Relaxed structures: F-43m InAs(110) on I4/mmm Bi2O2Te(103)

4 cells of InAs(110) on 3 of Bi2O2Te(103), with [1-11] along [3-3-1]; the film is strained by +1.2% and −1.9% in the plane and +0.7% along its normal. The learned potential PET-MAD placed the film on the substrate, for up to three pairs of terminations. DFT then relaxed up to 6 Å on each side of the interface, with the rest of the substrate held and the rest of the film rigid, and the same atoms of each slab alone.

The interface (44 As, 48 Bi, 44 In, 48 O and 24 Te atoms), relaxed in r2SCAN+rVV10:
208
Lattice="-5.9695 -8.714 0 5.9695 -8.714 0 0 0 60.48" pbc="T T F"
O -2.002 -10.822 7.428
O 1.978 -10.822 7.428
O -0.012 -2.108 7.428
Bi -2 -13.008 7.945
Bi 1.98 -13.008 7.945
Bi -0.01 -4.294 7.945
Te -0.007 -15.702 8.049
Te -1.997 -6.988 8.049
Te 1.983 -6.988 8.049
Bi -4.012 -9.978 8.202
Bi -0.033 -9.978 8.202
Bi 3.947 -9.978 8.202
O -0.009 -12.143 8.731
O -1.999 -3.429 8.731
O 1.98 -3.429 8.731
O -1.994 -13.392 10.144
O 1.986 -13.392 10.144
O -0.004 -4.678 10.144
Bi -3.977 -6.981 10.589
Bi 0.002 -6.981 10.589
Bi 3.982 -6.981 10.589
Te -1.982 -9.761 10.83
Te 1.998 -9.761 10.83
Te 0.008 -1.047 10.83
Bi -0.003 -12.592 11.083
Bi -1.993 -3.879 11.083
Bi 1.987 -3.879 11.083
O 0.002 -14.762 11.592
O -1.988 -6.049 11.592
O 1.992 -6.049 11.592
O -3.98 -7.472 13.012
O 0 -7.472 13.012
O 3.98 -7.472 13.012
Bi -3.98 -9.73 13.62
Bi 0 -9.73 13.62
Bi 3.98 -9.73 13.62
Te -1.99 -12.511 13.737
Te 1.99 -12.511 13.737
Te 0 -3.796 13.737
Bi 0 -15.291 13.854
Bi -1.99 -6.577 13.854
Bi 1.99 -6.577 13.854
O -1.99 -8.835 14.462
O 1.99 -8.835 14.462
O 0 -0.121 14.462
O -3.98 -10.198 15.912
O 0 -10.198 15.912
O 3.98 -10.198 15.912
Bi 0 -12.457 16.519
Bi -1.99 -3.743 16.519
Bi 1.99 -3.743 16.519
Te -3.98 -6.523 16.636
Te 0 -6.523 16.636
Te 3.98 -6.523 16.636
Bi -1.99 -9.303 16.753
Bi 1.99 -9.303 16.753
Bi 0 -0.589 16.753
O -1.99 -11.561 17.361
O 1.99 -11.561 17.361
O 0 -2.847 17.361
O 0 -12.925 18.811
O -1.99 -4.21 18.811
O 1.99 -4.21 18.811
Bi 0 -15.183 19.418
Bi -1.99 -6.469 19.418
Bi 1.99 -6.469 19.418
Te -3.98 -9.249 19.535
Te 0 -9.249 19.535
Te 3.98 -9.249 19.535
Bi -1.99 -12.029 19.653
Bi 1.99 -12.029 19.653
Bi 0 -3.315 19.653
O -1.99 -14.288 20.26
O 1.99 -14.288 20.26
O 0 -5.574 20.26
O 0 -15.651 21.71
O -1.99 -6.937 21.71
O 1.99 -6.937 21.71
Bi -1.99 -9.195 22.318
Bi 1.99 -9.195 22.318
Bi 0 -0.481 22.318
Te 0 -11.975 22.435
Te -1.99 -3.261 22.435
Te 1.99 -3.261 22.435
Bi -3.98 -6.042 22.552
Bi 0 -6.042 22.552
Bi 3.98 -6.042 22.552
O -3.98 -8.3 23.16
O 0 -8.3 23.16
O 3.98 -8.3 23.16
O -1.991 -9.664 24.599
O 1.974 -9.643 24.571
O 0.025 -0.908 24.617
Bi 0.013 -3.129 25.133
Bi 1.954 -12.031 25.262
Bi -2.003 -11.919 25.269
Te -2.002 -5.985 25.329
Te 2.021 -5.973 25.32
Bi 3.877 -8.759 25.42
Bi -3.953 -8.733 25.389
Te 0.037 -14.734 25.5
Bi 0.037 -8.765 25.459
O -3.96 -11.005 25.99
O 3.949 -10.994 25.956
O 0.022 -11.031 26.108
O -0.085 -3.576 27.333
O 2.001 -12.327 27.548
O -1.957 -12.301 27.576
Bi -0.127 -5.69 27.916
Te 1.934 -8.702 28.134
Bi 3.898 -11.421 28.229
Te -1.91 -8.686 28.247
Bi 0.011 -11.544 28.339
Bi -3.88 -11.45 28.357
Bi 3.482 -6.193 28.375
Te 0.012 -17.404 28.78
Bi 1.684 -14.911 28.812
O 1.772 -4.918 28.804
O -1.591 -4.722 29.209
O 0.068 -13.532 29.507
As -2.726 -11.353 31.1
As 2.878 -11.036 31.069
In -1.672 -8.972 31.135
As 3.337 -6.732 31.164
In 4.583 -9.02 31.297
As -3.108 -6.765 31.314
In -1.053 -13.394 31.384
In -1.745 -4.538 31.366
As 0.099 -8.889 33.161
In 1.631 -6.738 33.194
As 0.134 -4.586 33.22
In -4.221 -11.217 33.267
In 1.675 -11.001 33.373
As 0.207 -0.352 33.376
In -4.421 -6.825 33.536
As 0.309 -13.243 33.551
In -1.281 -8.956 35.437
As 3.109 -6.789 35.418
In -1.389 -13.316 35.534
As -2.81 -11.117 35.484
As 3.174 -11.118 35.514
In 4.638 -8.953 35.5
As -2.757 -6.785 35.541
In -1.3 -4.586 35.451
As 0.171 -13.307 37.646
In -4.31 -11.129 37.646
In 1.659 -11.129 37.646
As -5.798 -8.95 37.646
As 0.172 -8.95 37.646
In -4.31 -6.772 37.646
In 1.659 -6.772 37.646
As 0.172 -4.593 37.646
In -1.325 -13.307 39.814
As -2.813 -11.128 39.813
As 3.156 -11.128 39.813
In -1.325 -8.95 39.814
In 4.644 -8.95 39.814
As -2.813 -6.771 39.813
As 3.156 -6.771 39.813
In -1.325 -4.593 39.814
As 0.171 -13.307 41.981
In -4.31 -11.129 41.982
In 1.659 -11.129 41.982
As -5.798 -8.95 41.981
As 0.172 -8.95 41.981
In -4.31 -6.772 41.982
In 1.659 -6.772 41.982
As 0.172 -4.593 41.981
In -1.325 -13.307 44.15
As -2.813 -11.128 44.149
As 3.156 -11.128 44.149
In -1.325 -8.95 44.15
In 4.644 -8.95 44.15
As -2.813 -6.771 44.149
As 3.156 -6.771 44.149
In -1.325 -4.593 44.15
As 0.171 -13.307 46.317
In -4.31 -11.129 46.317
In 1.659 -11.129 46.317
As -5.798 -8.95 46.317
As 0.172 -8.95 46.317
In -4.31 -6.772 46.317
In 1.659 -6.772 46.317
As 0.172 -4.593 46.317
In -1.35 -13.305 48.449
In -1.35 -8.948 48.449
In 4.619 -8.948 48.449
In -1.35 -4.591 48.449
As -2.844 -11.126 48.508
As 3.126 -11.126 48.508
As -2.844 -6.769 48.508
As 3.126 -6.769 48.508
As 0.177 -13.308 50.619
As -5.793 -8.951 50.619
As 0.177 -8.951 50.619
As 0.177 -4.594 50.619
In -4.304 -11.129 50.731
In 1.665 -11.129 50.731
In -4.304 -6.772 50.731
In 1.665 -6.772 50.731
In -1.769 -13.303 52.346
In -1.769 -8.945 52.346
In 4.201 -8.945 52.346
In -1.769 -4.588 52.346
As -3.035 -11.127 53.069
As 2.934 -11.127 53.069
As -3.035 -6.769 53.069
As 2.934 -6.769 53.069

The strained slab of F-43m InAs(110) alone (44 As and 44 In atoms), relaxed in r2SCAN+rVV10:
88
Lattice="-5.9695 -8.714 0 5.9695 -8.714 0 0 0 35.84" pbc="T T F"
As -3.043 -11.138 6.834
As 2.926 -11.138 6.835
As -3.043 -6.782 6.835
As 2.927 -6.781 6.835
In -1.774 -13.313 7.556
In -1.774 -8.957 7.556
In 4.194 -8.958 7.555
In -1.775 -4.601 7.556
In 1.661 -11.14 9.17
In -4.312 -6.783 9.169
In 1.659 -6.782 9.168
In 1.659 -2.426 9.168
As 0.17 -13.318 9.284
As 0.171 -8.961 9.283
As 0.17 -4.604 9.283
As 0.169 -0.248 9.283
As -2.853 -11.137 11.395
As 3.118 -11.136 11.395
As -2.853 -6.78 11.395
As 3.116 -6.779 11.395
In -1.358 -13.315 11.451
In -1.358 -8.959 11.45
In 4.611 -8.958 11.45
In -1.357 -4.601 11.451
As 0.161 -13.317 13.583
In 1.649 -11.139 13.583
As 0.161 -8.96 13.583
In -4.32 -6.782 13.583
In 1.649 -6.782 13.583
As 0.161 -4.603 13.583
In 1.649 -2.425 13.583
As 0.161 -0.246 13.583
In -1.336 -13.318 15.751
As -2.823 -11.139 15.75
As 3.146 -11.139 15.75
In -1.336 -8.961 15.751
In 4.634 -8.961 15.751
As -2.823 -6.782 15.75
As 3.146 -6.782 15.75
In -1.335 -4.604 15.751
As 0.161 -13.317 17.918
In 1.649 -11.139 17.919
As 0.161 -8.96 17.918
In -4.32 -6.782 17.919
In 1.649 -6.782 17.919
As 0.161 -4.603 17.918
In 1.649 -2.425 17.919
As 0.161 -0.246 17.918
In -1.336 -13.318 20.086
As -2.823 -11.139 20.086
As 3.146 -11.139 20.086
In -1.336 -8.961 20.086
In 4.634 -8.961 20.086
As -2.823 -6.782 20.086
As 3.146 -6.782 20.086
In -1.335 -4.604 20.086
As 0.161 -13.317 22.254
In 1.649 -11.139 22.254
As 0.161 -8.96 22.254
In -4.32 -6.782 22.254
In 1.649 -6.782 22.254
As 0.161 -4.603 22.254
In 1.649 -2.425 22.254
As 0.161 -0.246 22.254
In -1.361 -13.315 24.386
As -2.854 -11.136 24.445
As 3.116 -11.136 24.445
In -1.36 -8.958 24.386
In 4.609 -8.958 24.386
As -2.854 -6.779 24.445
As 3.116 -6.779 24.445
In -1.36 -4.601 24.386
As 0.167 -13.318 26.556
As 0.167 -8.961 26.556
As 0.167 -4.604 26.556
As 0.167 -0.247 26.556
In 1.655 -11.139 26.668
In -4.314 -6.782 26.668
In 1.655 -6.782 26.668
In 1.655 -2.425 26.668
In -1.779 -13.313 28.283
In -1.779 -8.956 28.283
In 4.191 -8.956 28.283
In -1.779 -4.599 28.283
As -3.046 -11.137 29.006
As 2.924 -11.137 29.006
As -3.046 -6.78 29.006
As 2.924 -6.78 29.006
